Relaxed point defects in MoTi11Sn6 (P-31m)

Each is one defect in a periodic cell, named by the atoms that it adds and removes. Nearby atoms may have rearranged, and its site needn't be the most stable one. Unless it was free, the lattice is the bulk crystal's, which may come from another functional.

One interstitial O atom (Mo2OSn12Ti22, net moment 1.6 μB), relaxed in r2SCAN with the lattice free:
37
Lattice="4.0976 7.0973 0.0001 -12.2929 -7.0973 -0.0001 -4.0976 -7.0974 11.4939" pbc="T T T"
Ti -8.195 -4.732 0.082
Ti -4.097 -2.367 0.082
Mo -12.292 -7.098 0.547
Ti -11.011 -4.879 1.241
Ti -6.913 -2.22 1.241
Ti -2.562 -0.001 1.241
Sn -9.63 -2.487 1.593
Sn -5.324 -0.001 1.593
Sn -1.434 2.485 1.593
Ti -8.195 -4.732 2.896
Ti -4.097 -2.367 2.896
Ti -12.292 -7.098 3.162
Sn -10.898 -4.683 4.218
Sn -6.8 -2.416 4.218
Sn -2.789 -0.001 4.218
Ti -13.637 -9.427 4.546
Ti -9.604 -7.098 4.546
Ti -5.441 -4.77 4.546
Mo -12.292 -7.098 5.639
Ti -8.195 -4.732 5.793
Ti -4.097 -2.367 5.793
Ti -10.963 -4.796 7.035
Ti -6.866 -2.303 7.035
Ti -2.657 -0.001 7.035
Sn -13.691 -9.521 7.36
Sn -9.495 -7.098 7.36
Sn -5.496 -4.676 7.36
Ti -12.292 -7.098 8.112
Ti -8.195 -4.732 8.559
Ti -4.097 -2.367 8.559
Sn -14.734 -11.328 9.983
Sn -10.637 -9.966 9.983
O -12.292 -7.098 10.005
Sn -7.408 -7.098 9.983
Ti -13.318 -8.875 10.342
Ti -10.241 -7.098 10.342
Ti -5.123 -5.321 10.342
